Relaxed structures from a DFT study of gaseous YCl2(OMe); name: dichloro(methoxo)yttrium

They can include metastable forms and fragments. An ion may have rearranged or come apart. Learned potentials proposed many of the starting structures.

The neutral form of YCl2(OMe) (1 C, 2 Cl, 3 H, 1 O and 1 Y atoms, singlet), relaxed in ωB97X-D3(BJ):
8
pbc="F F F"
Y 1.001 0.902 1.179
Cl -0.082 2.66 2.526
Cl 3.395 0.338 1.352
C -0.89 -0.805 -1.045
O -0.108 -0.1 -0.12
H -1.461 -1.592 -0.541
H -1.597 -0.132 -1.542
H -0.257 -1.271 -1.808

The cation of YCl2(OMe) (1 C, 2 Cl, 3 H, 1 O and 1 Y atoms, charge +1, doublet), relaxed in ωB97X-D3(BJ):
8
pbc="F F F"
Y 1.021 0.528 1.793
Cl 0.128 2.703 1.486
Cl 3.075 0.062 0.707
C -0.82 -0.698 -0.858
O -0.404 -0.593 0.433
H -1.282 -1.672 -1.054
H -1.656 0.047 -0.927
H -0.062 -0.378 -1.58

The anion of YCl2(OMe) (1 C, 2 Cl, 3 H, 1 O and 1 Y atoms, charge -1, doublet), relaxed in ωB97X-D3(BJ):
8
pbc="F F F"
Y -0.249 -1.578 -1.051
Cl -2.712 -1.608 -1.627
Cl 1.23 -1.289 -3.083
C 0.351 0.922 1.174
O 0.144 -0.149 0.326
H -0.601 1.372 1.496
H 0.942 1.714 0.686
H 0.895 0.617 2.08

The neutral form of YCl(OMe) (1 C, 1 Cl, 3 H, 1 O and 1 Y atoms, doublet), relaxed in ωB97X-D3(BJ):
7
pbc="F F F"
Y 0.91 -0.912 -1.807
Cl 2.033 -3.018 -1.253
C -0.61 0.807 0.652
O -0.013 0.188 -0.455
H -0.827 0.074 1.437
H 0.055 1.572 1.067
H -1.548 1.289 0.358

The cation of YCl(OMe) (1 C, 1 Cl, 3 H, 1 O and 1 Y atoms, charge +1, singlet), relaxed in ωB97X-D3(BJ):
7
pbc="F F F"
Y 1.083 -0.858 -1.752
Cl 1.708 -2.995 -0.939
C -0.593 0.798 0.594
O 0.107 0.21 -0.504
H -0.697 0.063 1.392
H -0.029 1.66 0.954
H -1.578 1.121 0.255

The anion of YCl(OMe) (1 C, 1 Cl, 3 H, 1 O and 1 Y atoms, charge -1, singlet), relaxed in ωB97X-D3(BJ):
7
pbc="F F F"
Y 0.937 -0.92 -1.804
Cl 2.088 -3.111 -1.324
C -0.621 0.822 0.654
O -0.015 0.192 -0.419
H -0.819 0.117 1.477
H 0.012 1.629 1.054
H -1.582 1.27 0.362
